Relaxed surfaces of SrAl2C2 (Pnma)

Miller indices refer to the conventional cell with roughly a = 8.3 Å, b = 3.5 Å, c = 9.3 Å. A slab's termination, or an adsorbate's site, needn't be the most stable one. Unless it was free, the lattice is the bulk crystal's, which may come from another functional.

A (001) slab (16 Al, 16 C and 8 Sr atoms), relaxed in r2SCAN:
40
Lattice="3.5005 0 0 0 8.5529 0 0 0 32.1677" pbc="T T F"
Sr 0.875 2.376 7.488
C 2.625 4.323 7.993
Al 0.875 5.284 8.297
Al 2.625 8.109 8.512
C 0.875 7.261 8.82
C 2.625 1.272 9.545
Al 2.625 3.423 9.794
Al 0.875 0.433 10.296
C 0.875 4.028 10.816
Sr 2.625 6.138 10.809
Sr 2.625 2.155 12.275
C 0.875 8.471 12.369
Al 0.875 4.609 12.852
Al 2.625 7.689 13.232
C 2.625 5.552 13.475
C 0.875 3 14.23
Al 0.875 0.878 14.316
Al 2.625 3.921 14.861
C 2.625 0.101 15.144
Sr 0.875 6.481 15.36
Sr 0.875 2.204 16.808
C 2.625 4.378 17.024
Al 2.625 8.197 17.307
Al 0.875 5.154 17.852
C 0.875 7.277 17.938
C 2.625 1.276 18.693
Al 2.625 3.412 18.935
Al 0.875 0.332 19.315
C 0.875 4.194 19.799
Sr 2.625 6.432 19.892
Sr 2.625 1.862 21.359
C 0.875 8.305 21.352
Al 0.875 4.71 21.871
Al 2.625 7.699 22.374
C 2.625 5.549 22.622
C 0.875 2.985 23.347
Al 2.625 3.832 23.655
Al 0.875 1.007 23.871
C 2.625 0.047 24.175
Sr 0.875 6.652 24.68
